Relaxed structures from a DFT study of MeNH2 adsorbed on fluorinated monoclinic HfO2(-111), with 18.3 F per nm²

They can include metastable forms and reference structures, such as a clean host or a free molecule. Learned potentials proposed many of the starting structures, and made any amorphous part.

A slab (CF48H5Hf36NO48), relaxed in r2SCAN+rVV10 with the first 48 atoms held:
139
Lattice="11.8704 0 0 -4.9449 11.0328 0 0 0 28" pbc="T T F"
F 9.338 1.95 5.002
F 3.736 5.632 5
F -1.868 9.308 5
F 6.496 1.331 5.55
F 0.893 5.012 5.549
F 7.156 8.689 5.55
F 2.478 2.905 5.79
F 8.741 6.584 5.793
F 3.136 10.257 5.793
F -0.059 2.375 5.91
F 6.208 6.051 5.912
F 0.603 9.726 5.913
F 7.902 3.656 6.112
F 2.297 7.333 6.113
F -3.308 11.009 6.113
F 10.588 0.273 6.436
F 4.982 3.952 6.436
F -0.624 7.63 6.437
O 4.238 0.622 6.831
Hf 9.644 2.478 6.787
O -1.368 4.301 6.831
Hf 4.039 6.155 6.787
O 4.898 7.978 6.832
Hf -1.566 9.832 6.787
Hf 6.326 0.195 7.047
Hf 0.721 3.875 7.045
Hf 6.986 7.552 7.046
Hf 3.796 2.488 7.232
Hf -1.809 6.166 7.234
Hf 4.457 9.844 7.234
F 8.348 0.873 7.5
F 2.743 4.551 7.499
F -2.862 8.229 7.502
Hf 0.484 0.349 7.714
Hf 6.749 4.027 7.713
Hf 1.143 7.705 7.713
F 1.806 2.053 7.871
O 5.873 2.157 7.941
F 8.072 5.729 7.873
O 0.267 5.835 7.941
F 2.467 9.407 7.875
O 6.533 9.512 7.942
O -0.677 2.062 8.205
O 5.588 5.74 8.205
O -0.017 9.419 8.206
O 8.494 3.226 8.455
O 2.889 6.904 8.455
O -2.716 10.583 8.455
O 3.813 2.916 9.185
O -1.791 6.588 9.173
O 4.473 10.274 9.166
O 6.597 0.208 9.493
O 1.009 3.89 9.509
O 7.264 7.554 9.476
O 0.212 0.255 9.816
O 6.475 3.931 9.821
O 0.877 7.604 9.816
Hf 5.488 1.986 10.133
Hf -0.112 5.658 10.11
Hf 6.169 9.326 10.084
O 4.865 7.779 10.249
O 4.209 0.416 10.283
Hf -0.284 2.328 10.298
O -1.402 4.102 10.26
Hf 5.979 5.995 10.292
Hf 0.369 9.67 10.287
O 9.643 1.687 10.545
Hf 8.531 3.468 10.513
O 4.029 5.367 10.544
Hf 2.932 7.155 10.493
O -1.578 9.038 10.513
Hf -2.684 10.814 10.505
Hf 8.351 0.132 10.708
Hf -2.846 7.482 10.726
Hf 2.777 3.79 10.752
O 1.771 1.845 10.985
O 8.032 5.528 10.98
O 2.419 9.205 10.989
O 7.257 1.907 11.341
O -3.974 9.249 11.326
O 1.647 5.587 11.368
O 5.089 10.202 11.627
O 4.415 2.835 11.704
O -1.152 6.555 11.656
O -0.222 2.651 12.343
O 6.018 6.297 12.334
O 0.387 9.882 12.349
O 8.884 3.715 12.623
O 3.274 7.388 12.6
O -2.35 11.001 12.587
O 3.038 10.966 12.84
F 0.139 0.091 12.913
O 2.383 3.616 12.924
F 6.419 3.769 12.933
O -3.242 7.312 12.859
Hf 1.489 1.753 13.052
Hf 7.746 5.456 13.059
F 0.816 7.386 13.141
Hf 2.138 9.123 13.085
F 5.575 1.197 13.342
F 6.16 8.604 13.318
F -0.108 5.012 13.433
Hf 2.026 5.606 13.591
Hf 5.095 10.644 13.563
Hf 7.605 1.916 13.726
Hf 4.51 3.288 13.747
Hf -1.22 6.985 13.662
Hf -3.678 9.309 13.72
O 9.702 1.502 13.858
O 4.069 5.191 13.86
Hf 4.873 7.029 14.032
O -1.623 8.885 13.956
Hf -0.743 10.672 14.01
Hf -1.375 3.352 14.062
F 3.3 1.672 14.194
F -2.419 5.473 14.379
F 3.917 9.156 14.363
F 0.407 2.189 14.692
F 6.595 5.801 14.682
F 1.016 9.568 14.698
F 2.75 7.05 14.895
F -2.933 10.79 14.908
F 6.059 2.804 14.997
F 8.467 3.309 14.966
F 6.415 10.262 15.011
F 7.576 0.715 15.215
F 1.615 4.734 15.237
F 8.022 8.154 15.223
F -0.28 6.812 15.321
F 4.504 0.238 15.804
F 5.183 7.484 15.842
F -1.042 3.825 15.859
N 3.788 3.335 15.989
H 2.772 3.348 16.061
H 4.096 2.431 16.348
H 3.815 5.346 16.616
H 5.387 4.523 16.702
C 4.316 4.413 16.86
H 4.134 4.188 17.91

A slab (CF48H5Hf36NO48), relaxed in r2SCAN+rVV10 with the first 48 atoms held:
139
Lattice="11.8704 0 0 -4.9449 11.0328 0 0 0 28" pbc="T T F"
F 9.338 1.95 5.002
F 3.736 5.632 5
F -1.868 9.308 5
F 6.496 1.331 5.55
F 0.893 5.012 5.549
F 7.156 8.689 5.55
F 2.478 2.905 5.79
F 8.741 6.584 5.793
F 3.136 10.257 5.793
F -0.059 2.375 5.91
F 6.208 6.051 5.912
F 0.603 9.726 5.913
F 7.902 3.656 6.112
F 2.297 7.333 6.113
F -3.308 11.009 6.113
F 10.588 0.273 6.436
F 4.982 3.952 6.436
F -0.624 7.63 6.437
O 4.238 0.622 6.831
Hf 9.644 2.478 6.787
O -1.368 4.301 6.831
Hf 4.039 6.155 6.787
O 4.898 7.978 6.832
Hf -1.566 9.832 6.787
Hf 6.326 0.195 7.047
Hf 0.721 3.875 7.045
Hf 6.986 7.552 7.046
Hf 3.796 2.488 7.232
Hf -1.809 6.166 7.234
Hf 4.457 9.844 7.234
F 8.348 0.873 7.5
F 2.743 4.551 7.499
F -2.862 8.229 7.502
Hf 0.484 0.349 7.714
Hf 6.749 4.027 7.713
Hf 1.143 7.705 7.713
F 1.806 2.053 7.871
O 5.873 2.157 7.941
F 8.072 5.729 7.873
O 0.267 5.835 7.941
F 2.467 9.407 7.875
O 6.533 9.512 7.942
O -0.677 2.062 8.205
O 5.588 5.74 8.205
O -0.017 9.419 8.206
O 8.494 3.226 8.455
O 2.889 6.904 8.455
O -2.716 10.583 8.455
O 3.811 2.913 9.187
O -1.793 6.585 9.173
O 4.476 10.275 9.165
O 6.598 0.211 9.49
O 1.009 3.886 9.512
O 7.265 7.558 9.482
O 0.213 0.255 9.817
O 6.473 3.929 9.821
O 0.876 7.6 9.816
Hf 5.489 1.986 10.135
Hf -0.115 5.655 10.109
Hf 6.17 9.328 10.085
O 4.865 7.779 10.245
O 4.211 0.417 10.276
Hf -0.28 2.325 10.31
O -1.4 4.099 10.267
Hf 5.977 5.993 10.291
Hf 0.368 9.669 10.283
Hf 8.532 3.467 10.513
O 4.025 5.363 10.541
Hf 2.934 7.153 10.486
O -1.582 9.042 10.512
Hf -2.683 10.825 10.508
O 9.644 1.686 10.55
Hf 8.351 0.131 10.704
Hf -2.846 7.484 10.726
Hf 2.776 3.778 10.758
O 1.766 1.845 11.003
O 8.03 5.525 10.977
O 2.42 9.206 10.975
O 7.256 1.906 11.345
O -3.97 9.258 11.339
O 1.643 5.578 11.369
O 5.085 10.198 11.624
O 4.419 2.833 11.711
O -1.155 6.559 11.653
O 6.016 6.295 12.33
O 0.383 9.864 12.341
O -0.213 2.645 12.358
O 2.623 0.009 12.587
O 8.882 3.716 12.621
O 3.265 7.389 12.587
O 3.034 10.96 12.836
F 0.132 0.088 12.911
O 2.383 3.599 12.936
F 6.416 3.758 12.949
O -3.251 7.307 12.856
Hf 1.495 1.747 13.099
Hf 7.742 5.451 13.057
F 0.804 7.383 13.14
Hf 2.136 9.117 13.072
F 5.562 1.181 13.342
F 6.149 8.598 13.312
F -0.13 5.019 13.425
Hf 2.014 5.607 13.562
Hf 5.084 10.646 13.561
Hf 7.599 1.909 13.723
Hf -1.234 6.991 13.661
Hf -3.697 9.309 13.709
Hf 4.507 3.291 13.761
O 4.054 5.201 13.802
O 9.69 1.503 13.852
O -1.651 8.896 13.943
Hf 4.86 7.029 14.02
Hf -0.744 10.668 14.004
Hf -1.381 3.352 14.065
F 3.317 1.707 14.31
F -2.432 5.479 14.38
F 3.919 9.139 14.359
F 0.375 2.18 14.711
F 6.572 5.775 14.676
F 1.032 9.564 14.683
F 2.729 7.036 14.876
F -3.016 10.845 14.859
F 6.047 2.758 15.002
F 8.45 3.308 14.96
F 6.378 10.251 15.017
F 7.577 0.701 15.21
F 1.574 4.735 15.211
F 7.988 8.157 15.211
F -0.31 6.831 15.327
F 4.409 0.014 15.85
F -1.063 3.834 15.861
F 5.122 7.378 15.861
N 3.946 3.722 16.029
H 3.079 4.255 16.073
H 4.681 4.374 16.301
H 3.054 1.993 16.842
H 4.801 2.086 17.059
C 3.881 2.662 17.065
H 3.727 3.103 18.05
